Relaxed structures: P63mc PbI2(0001) [4H polytype] on R-3m RbDyO2(10-14)

6 cells of PbI2(0001) on 4 of RbDyO2(10-14), with [1-100] along [20-2-1]; the film is strained by +1.1% and −3.8% in the plane and +1.4% along its normal. The learned potential PET-MAD placed the film on the substrate, for up to three pairs of terminations. DFT then relaxed up to 6 Å on each side of the interface, with the rest of the substrate held and the rest of the film rigid, and the same atoms of each slab alone.

The interface (32 Dy, 48 I, 64 O, 24 Pb and 32 Rb atoms), relaxed in r2SCAN+rVV10:
200
Lattice="0 7.6131 0 -13.8658 0 0 0 0 60.48" pbc="T T F"
Rb -12.124 4.134 6.699
Rb -8.658 4.134 6.699
Rb -5.191 4.134 6.699
Rb -1.725 4.134 6.699
O -10.403 6.509 6.987
O -6.937 6.509 6.987
O -3.471 6.509 6.987
O -0.004 6.509 6.987
Dy -12.135 0.283 7.248
Dy -8.668 0.283 7.248
Dy -5.202 0.283 7.248
Dy -1.736 0.283 7.248
O -10.402 1.851 7.355
O -6.935 1.851 7.355
O -3.469 1.851 7.355
O -0.003 1.851 7.355
O -12.134 0.466 9.423
O -8.668 0.466 9.423
O -5.201 0.466 9.423
O -1.735 0.466 9.423
Dy -10.401 2.004 9.631
Dy -6.934 2.004 9.631
Dy -3.468 2.004 9.631
Dy -0.001 2.004 9.631
Rb -13.863 5.701 9.636
Rb -10.396 5.701 9.636
Rb -6.93 5.701 9.636
Rb -3.463 5.701 9.636
O -12.134 3.46 9.916
O -8.668 3.46 9.916
O -5.201 3.46 9.916
O -1.735 3.46 9.916
O -10.399 2.028 11.969
O -6.933 2.028 11.969
O -3.466 2.028 11.969
O 0 2.028 11.969
Dy -12.133 3.528 12.219
Dy -8.666 3.528 12.219
Dy -5.2 3.528 12.219
Dy -1.733 3.528 12.219
Rb -12.133 7.334 12.219
Rb -8.666 7.334 12.219
Rb -5.2 7.334 12.219
Rb -1.733 7.334 12.219
O -10.399 5.027 12.468
O -6.933 5.027 12.468
O -3.466 5.027 12.468
O 0 5.027 12.468
O -12.133 3.607 14.523
O -8.666 3.607 14.523
O -5.2 3.607 14.523
O -1.733 3.607 14.523
Rb -10.399 1.3 14.772
Rb -6.933 1.3 14.772
Rb -3.466 1.3 14.772
Rb 0 1.3 14.772
Dy -10.399 5.106 14.772
Dy -6.933 5.106 14.772
Dy -3.466 5.106 14.772
Dy 0 5.106 14.772
O -12.133 6.606 15.022
O -8.666 6.606 15.022
O -5.2 6.606 15.022
O -1.733 6.606 15.022
O -10.399 5.185 17.076
O -6.933 5.185 17.076
O -3.466 5.185 17.076
O 0 5.185 17.076
Rb -12.133 2.878 17.326
Rb -8.666 2.878 17.326
Rb -5.2 2.878 17.326
Rb -1.733 2.878 17.326
Dy -12.133 6.685 17.326
Dy -8.666 6.685 17.326
Dy -5.2 6.685 17.326
Dy -1.733 6.685 17.326
O -10.399 0.571 17.575
O -6.933 0.571 17.575
O -3.466 0.571 17.575
O 0 0.571 17.575
O -12.133 6.763 19.63
O -8.666 6.763 19.63
O -5.2 6.763 19.63
O -1.733 6.763 19.63
Dy -10.399 0.65 19.879
Dy -6.933 0.65 19.879
Dy -3.466 0.65 19.879
Dy 0 0.65 19.879
Rb -10.399 4.456 19.879
Rb -6.933 4.456 19.879
Rb -3.466 4.456 19.879
Rb 0 4.456 19.879
O -12.133 2.149 20.129
O -8.666 2.149 20.129
O -5.2 2.149 20.129
O -1.733 2.149 20.129
O -10.399 0.723 22.184
O -6.929 0.728 22.187
O -3.466 0.733 22.188
O -0.004 0.728 22.187
Dy -5.201 2.192 22.443
Dy -1.732 2.192 22.443
Rb -5.206 6.088 22.443
Rb -1.726 6.09 22.445
Dy -12.131 2.176 22.455
Dy -8.668 2.177 22.455
Rb -12.126 6.085 22.464
Rb -8.672 6.087 22.466
O -13.861 3.726 22.681
O -10.399 3.715 22.691
O -6.937 3.726 22.681
O -3.466 3.738 22.669
O -12.142 2.315 24.724
O -8.657 2.315 24.724
O -5.19 2.337 24.707
O -1.743 2.337 24.707
Dy -6.931 3.875 24.849
Dy -3.466 3.898 24.835
Dy -0.002 3.874 24.849
Dy -10.399 3.85 24.862
O -12.125 5.253 25.118
O -8.673 5.252 25.119
O -5.207 5.271 25.1
O -1.726 5.271 25.101
Rb -3.466 0.108 25.241
Rb -6.912 0.07 25.296
Rb -0.021 0.07 25.296
Rb -10.399 0.024 25.382
I -5.792 2.313 28.333
I -1.14 2.315 28.333
I -10.401 2.353 28.391
I -3.466 6.033 28.441
I -12.668 6.078 28.424
I -8.132 6.077 28.422
Pb -12.724 1.076 30.297
Pb -8.077 1.075 30.294
Pb -3.466 1.07 30.286
Pb -5.803 4.889 30.34
Pb -1.131 4.891 30.342
Pb -10.399 4.908 30.423
I -3.467 3.656 32.219
I -10.399 7.531 32.242
I -5.758 7.497 32.21
I -1.176 7.498 32.215
I -12.72 3.665 32.275
I -8.079 3.664 32.273
I -10.4 2.522 35.568
I -5.778 2.522 35.568
I -1.156 2.522 35.568
I -12.711 6.329 35.568
I -8.089 6.329 35.568
I -3.467 6.329 35.568
Pb -12.71 3.743 37.48
Pb -8.088 3.743 37.48
Pb -3.466 3.743 37.48
Pb -10.399 7.55 37.48
Pb -5.777 7.55 37.48
Pb -1.155 7.55 37.48
I -12.71 1.166 39.399
I -8.088 1.166 39.399
I -3.466 1.166 39.399
I -10.399 4.973 39.399
I -5.777 4.973 39.399
I -1.155 4.973 39.399
I -10.401 2.414 42.726
I -5.779 2.414 42.726
I -1.157 2.414 42.726
I -12.712 6.22 42.726
I -8.09 6.22 42.726
I -3.468 6.22 42.726
Pb -12.711 1.193 44.64
Pb -8.089 1.193 44.64
Pb -3.467 1.193 44.64
Pb -10.4 5 44.64
Pb -5.778 5 44.64
Pb -1.156 5 44.64
I -12.711 3.773 46.557
I -8.089 3.773 46.557
I -3.468 3.773 46.557
I -10.4 7.579 46.557
I -5.779 7.579 46.557
I -1.157 7.579 46.557
I -10.403 2.587 49.895
I -5.781 2.587 49.895
I -1.159 2.587 49.895
I -12.714 6.394 49.895
I -8.092 6.394 49.895
I -3.47 6.394 49.895
Pb -12.712 3.799 51.807
Pb -8.09 3.799 51.807
Pb -3.468 3.799 51.807
Pb -10.401 7.606 51.807
Pb -5.779 7.606 51.807
Pb -1.157 7.606 51.807
I -12.715 1.21 53.723
I -8.093 1.21 53.723
I -3.471 1.21 53.723
I -10.404 5.017 53.723
I -5.782 5.017 53.723
I -1.16 5.017 53.723

The strained slab of P63mc PbI2(0001) [4H polytype] alone (48 I and 24 Pb atoms), relaxed in r2SCAN+rVV10:
72
Lattice="0 7.6131 0 -13.8658 0 0 0 0 38.4" pbc="T T F"
I -10.4 2.342 6.541
I -5.779 2.34 6.538
I -1.156 2.342 6.541
I -12.712 6.145 6.538
I -8.093 6.149 6.539
I -3.47 6.147 6.537
Pb -12.709 1.123 8.457
Pb -8.087 1.126 8.457
Pb -3.466 1.122 8.457
Pb -10.4 4.931 8.458
Pb -5.778 4.931 8.457
Pb -1.156 4.932 8.457
I -12.713 3.716 10.368
I -8.092 3.718 10.37
I -3.467 3.718 10.37
I -10.4 7.525 10.37
I -5.779 7.525 10.368
I -1.156 7.524 10.37
I -10.401 2.549 13.708
I -5.779 2.549 13.708
I -1.157 2.549 13.708
I -12.712 6.356 13.708
I -8.09 6.356 13.708
I -3.468 6.356 13.708
Pb -12.712 3.771 15.621
Pb -8.09 3.771 15.621
Pb -3.468 3.771 15.621
Pb -10.401 7.577 15.621
Pb -5.779 7.577 15.621
Pb -1.157 7.577 15.621
I -12.711 1.193 17.54
I -8.089 1.193 17.54
I -3.467 1.193 17.54
I -10.4 5 17.54
I -5.778 5 17.54
I -1.156 5 17.54
I -10.402 2.441 20.867
I -5.78 2.441 20.867
I -1.158 2.441 20.867
I -12.713 6.247 20.867
I -8.091 6.247 20.867
I -3.469 6.247 20.867
Pb -12.712 1.22 22.781
Pb -8.091 1.22 22.781
Pb -3.469 1.22 22.781
Pb -10.401 5.027 22.781
Pb -5.779 5.027 22.781
Pb -1.158 5.027 22.781
I -12.713 3.8 24.698
I -8.091 3.8 24.698
I -3.469 3.8 24.698
I -10.402 7.606 24.698
I -5.78 7.606 24.698
I -1.158 7.606 24.698
I -10.404 2.614 28.036
I -5.783 2.614 28.036
I -1.161 2.614 28.036
I -12.715 6.421 28.036
I -8.093 6.421 28.036
I -3.472 6.421 28.036
Pb -10.402 0.02 29.947
Pb -5.781 0.02 29.947
Pb -1.159 0.02 29.947
Pb -12.713 3.826 29.947
Pb -8.091 3.826 29.947
Pb -3.47 3.826 29.947
I -12.716 1.237 31.863
I -8.094 1.237 31.863
I -3.472 1.237 31.863
I -10.405 5.044 31.863
I -5.783 5.044 31.863
I -1.161 5.044 31.863
